Relaxed structures from a DFT study of Fe on Ga's site next to S on N's site in GaN (P63mc)

They can include metastable forms, forms that only their symmetry keeps from distorting, and reference structures, such as a clean host or a free molecule. Many lattices were held, and may come from another functional. Learned potentials proposed many of the starting structures, and made any amorphous part.

A supercell with the defect (1 Fe, 35 Ga, 35 N and 1 S atoms, charge +1, net moment 5 μB), relaxed in HSE06:
72
Lattice="-7.9599 2.7574 5.1846 7.9599 -2.7574 5.1846 4.7759 8.2721 5.1846" pbc="T T T"
N -0.022 1.888 1.95
Ga -1.586 0.921 2.597
Ga 1.593 1.19 2.681
N 6.38 -1.84 4.549
N -1.58 0.919 4.542
N 4.78 0.92 4.541
N -0.007 3.686 4.541
N 3.18 3.675 4.543
N 1.595 0.949 4.579
N -3.185 3.675 4.553
Ga 4.805 -0.904 5.198
Ga -3.172 1.837 5.174
Ga 3.21 1.849 5.193
Ga 6.365 1.848 5.183
Ga -0.017 1.859 5.192
Ga -1.596 4.599 5.188
Ga 1.589 4.589 5.186
Ga 4.765 4.595 5.178
Ga 3.168 7.35 5.175
N 4.797 -0.911 7.135
N -3.128 1.835 7.135
N 3.201 1.827 7.129
N 0.008 1.854 7.129
N 6.353 1.859 7.134
N -4.748 4.635 7.135
N -1.596 4.599 7.138
N 1.586 4.587 7.138
N 4.741 4.56 7.134
N 7.984 4.553 7.135
N -0.022 7.337 7.13
N 3.125 7.353 7.134
S 6.368 7.353 7.068
Ga 1.601 0.95 7.717
Ga 0.037 9.173 7.716
Ga -1.541 0.92 7.781
Ga 4.784 0.921 7.784
Ga 7.936 0.967 7.775
Ga 3.156 3.641 7.778
Ga 9.572 3.637 7.778
Ga -3.176 3.678 7.778
Ga -0.008 3.686 7.781
Ga 6.359 3.684 7.778
Ga -1.602 6.431 7.785
Ga 1.544 6.421 7.779
Ga -4.755 6.465 7.78
Ga 4.539 6.306 7.867
Ga 8.196 6.301 7.867
N 1.594 0.981 9.673
N -0.008 3.689 9.73
N 3.184 3.677 9.726
N 6.361 3.678 9.724
N 9.544 3.668 9.727
N -1.599 6.444 9.737
N 1.59 6.423 9.728
N -3.24 9.166 9.672
N 0.057 9.158 9.672
N 4.752 6.424 9.766
N 7.99 6.42 9.768
Fe -1.59 10.11 9.973
Ga 6.37 7.355 10.341
Ga 3.189 1.845 10.363
Ga 0.001 1.854 10.361
Ga 1.591 4.588 10.365
Ga 4.773 4.573 10.377
Ga 7.954 4.565 10.378
Ga 0.002 7.342 10.362
Ga 3.157 7.364 10.379
N 1.599 4.58 12.318
N 4.784 4.594 12.314
N 3.173 7.36 12.319
N 6.374 7.353 12.317
Ga 4.755 6.423 12.901

A supercell with the defect (1 Fe, 35 Ga, 35 N and 1 S atoms, charge +1, net moment 5 μB), relaxed in PBEsol:
72
Lattice="-7.9599 2.7574 5.1846 7.9599 -2.7574 5.1846 4.7759 8.2721 5.1846" pbc="T T T"
N -0.023 1.887 1.948
Ga -1.586 0.921 2.598
Ga 1.594 1.183 2.677
N 6.379 -1.839 4.549
N -1.58 0.919 4.543
N 4.78 0.919 4.541
N -0.006 3.687 4.541
N 3.18 3.674 4.543
N 1.595 0.95 4.576
N -3.183 3.675 4.552
Ga 4.804 -0.906 5.199
Ga -3.174 1.838 5.175
Ga 3.209 1.847 5.194
Ga 6.366 1.846 5.184
Ga -0.016 1.858 5.194
Ga -1.595 4.599 5.189
Ga 1.59 4.59 5.188
Ga 4.768 4.595 5.178
Ga 3.171 7.352 5.176
S 6.366 7.352 7.041
N 4.794 -0.912 7.137
N -3.128 1.836 7.132
N 3.199 1.825 7.131
N 0.01 1.853 7.132
N 6.352 1.859 7.134
N -4.747 4.634 7.132
N -1.596 4.599 7.138
N 1.586 4.589 7.137
N 4.742 4.559 7.132
N 7.983 4.552 7.133
N -0.023 7.34 7.132
N 3.125 7.355 7.131
Ga 1.601 0.94 7.723
Ga 0.028 9.178 7.721
Ga -1.542 0.92 7.784
Ga 4.784 0.921 7.786
Ga 7.936 0.967 7.776
Ga 3.155 3.641 7.78
Ga 9.573 3.639 7.78
Ga -3.176 3.677 7.779
Ga -0.007 3.686 7.782
Ga 6.359 3.686 7.779
Ga -1.602 6.431 7.786
Ga 1.544 6.423 7.78
Ga -4.755 6.465 7.782
Ga 4.543 6.309 7.863
Ga 8.189 6.305 7.863
N 1.594 0.972 9.679
N -0.007 3.689 9.73
N 3.185 3.676 9.726
N 6.362 3.678 9.724
N 9.545 3.669 9.728
N -1.599 6.442 9.736
N 1.591 6.424 9.727
N -3.235 9.169 9.678
N 0.051 9.163 9.678
N 4.75 6.423 9.763
N 7.99 6.42 9.765
Fe -1.591 10.108 9.984
Ga 6.369 7.354 10.333
Ga 3.19 1.84 10.363
Ga 0.001 1.851 10.362
Ga 1.592 4.588 10.367
Ga 4.773 4.573 10.378
Ga 7.954 4.567 10.379
Ga -0.001 7.344 10.362
Ga 3.157 7.364 10.381
N 1.599 4.58 12.318
N 4.784 4.596 12.316
N 3.175 7.36 12.321
N 6.373 7.353 12.301
Ga 4.762 6.428 12.906

A supercell with the defect (1 Fe, 35 Ga, 35 N and 1 S atoms, charge +1, net moment 5 μB), relaxed in RPBE:
72
Lattice="-7.9599 2.7574 5.1846 7.9599 -2.7574 5.1846 4.7759 8.2721 5.1846" pbc="T T T"
N -0.024 1.887 1.948
Ga -1.586 0.921 2.598
Ga 1.594 1.182 2.676
N 6.379 -1.839 4.549
N -1.579 0.919 4.543
N 4.78 0.918 4.54
N -0.006 3.687 4.541
N 3.18 3.673 4.544
N 1.595 0.948 4.578
N -3.183 3.675 4.552
Ga 4.804 -0.905 5.199
Ga -3.174 1.838 5.175
Ga 3.21 1.846 5.194
Ga 6.365 1.847 5.184
Ga -0.016 1.859 5.193
Ga -1.595 4.599 5.189
Ga 1.59 4.59 5.187
Ga 4.767 4.595 5.179
Ga 3.17 7.353 5.177
S 6.367 7.352 7.044
N 4.795 -0.911 7.137
N -3.128 1.837 7.131
N 3.201 1.824 7.131
N 0.01 1.854 7.132
N 6.351 1.86 7.133
N -4.745 4.633 7.132
N -1.596 4.599 7.138
N 1.586 4.589 7.137
N 4.742 4.559 7.131
N 7.982 4.552 7.132
N -0.024 7.34 7.132
N 3.124 7.356 7.131
Ga 1.601 0.941 7.722
Ga 0.029 9.178 7.72
Ga -1.542 0.92 7.784
Ga 4.785 0.92 7.787
Ga 7.935 0.968 7.776
Ga 3.155 3.64 7.779
Ga 9.573 3.638 7.78
Ga -3.176 3.676 7.779
Ga -0.007 3.687 7.783
Ga 6.358 3.687 7.779
Ga -1.603 6.43 7.787
Ga 1.544 6.423 7.78
Ga -4.755 6.465 7.782
Ga 4.544 6.31 7.864
Ga 8.189 6.305 7.863
N 1.593 0.977 9.679
N -0.008 3.689 9.73
N 3.185 3.676 9.726
N 6.362 3.678 9.724
N 9.544 3.669 9.728
N -1.599 6.443 9.736
N 1.591 6.423 9.728
N -3.239 9.167 9.678
N 0.055 9.16 9.677
N 4.752 6.424 9.765
N 7.989 6.421 9.766
Fe -1.591 10.108 9.981
Ga 6.369 7.354 10.333
Ga 3.191 1.841 10.363
Ga 0.001 1.852 10.363
Ga 1.592 4.588 10.366
Ga 4.773 4.573 10.378
Ga 7.953 4.567 10.378
Ga 0 7.343 10.363
Ga 3.157 7.365 10.381
N 1.599 4.578 12.317
N 4.785 4.596 12.315
N 3.174 7.361 12.321
N 6.373 7.353 12.303
Ga 4.761 6.428 12.905

A supercell with the defect (1 Fe, 35 Ga, 35 N and 1 S atoms, charge +1, net moment 5 μB), relaxed in r2SCAN:
72
Lattice="-7.9599 2.7574 5.1846 7.9599 -2.7574 5.1846 4.7759 8.2721 5.1846" pbc="T T T"
N -0.023 1.888 1.948
Ga -1.587 0.921 2.597
Ga 1.593 1.183 2.678
N 6.38 -1.841 4.549
N -1.579 0.919 4.541
N 4.78 0.918 4.54
N -0.006 3.687 4.541
N 3.179 3.673 4.543
N 1.595 0.946 4.579
N -3.184 3.675 4.552
Ga 4.805 -0.905 5.199
Ga -3.171 1.838 5.175
Ga 3.21 1.846 5.194
Ga 6.366 1.847 5.183
Ga -0.015 1.859 5.193
Ga -1.595 4.6 5.188
Ga 1.59 4.591 5.187
Ga 4.766 4.593 5.178
Ga 3.17 7.351 5.177
N 4.797 -0.91 7.135
N -3.127 1.835 7.133
N 3.202 1.827 7.13
N 0.008 1.855 7.13
N 6.352 1.859 7.133
N -4.747 4.634 7.133
N -1.596 4.599 7.138
N 1.586 4.589 7.137
N 4.741 4.56 7.132
N 7.983 4.552 7.133
N -0.023 7.338 7.13
N 3.124 7.354 7.133
S 6.368 7.353 7.056
Ga 1.6 0.947 7.721
Ga 0.033 9.175 7.719
Ga -1.542 0.919 7.784
Ga 4.784 0.92 7.786
Ga 7.935 0.967 7.776
Ga 3.155 3.641 7.779
Ga 9.572 3.638 7.78
Ga -3.176 3.676 7.778
Ga -0.008 3.686 7.781
Ga 6.358 3.685 7.778
Ga -1.603 6.43 7.786
Ga 1.543 6.422 7.78
Ga -4.756 6.463 7.781
Ga 4.543 6.309 7.864
Ga 8.19 6.304 7.865
N 1.594 0.98 9.675
N -0.007 3.689 9.729
N 3.183 3.678 9.725
N 6.361 3.678 9.723
N 9.544 3.669 9.727
N -1.599 6.442 9.736
N 1.59 6.424 9.727
N -3.238 9.165 9.674
N 0.056 9.16 9.673
N 4.753 6.424 9.766
N 7.987 6.421 9.768
Fe -1.59 10.11 9.979
Ga 6.37 7.354 10.343
Ga 3.19 1.844 10.363
Ga 0.002 1.855 10.362
Ga 1.592 4.59 10.367
Ga 4.773 4.573 10.378
Ga 7.953 4.567 10.378
Ga 0.002 7.344 10.362
Ga 3.158 7.365 10.38
N 1.599 4.58 12.317
N 4.784 4.594 12.314
N 3.173 7.361 12.32
N 6.373 7.354 12.314
Ga 4.756 6.424 12.904
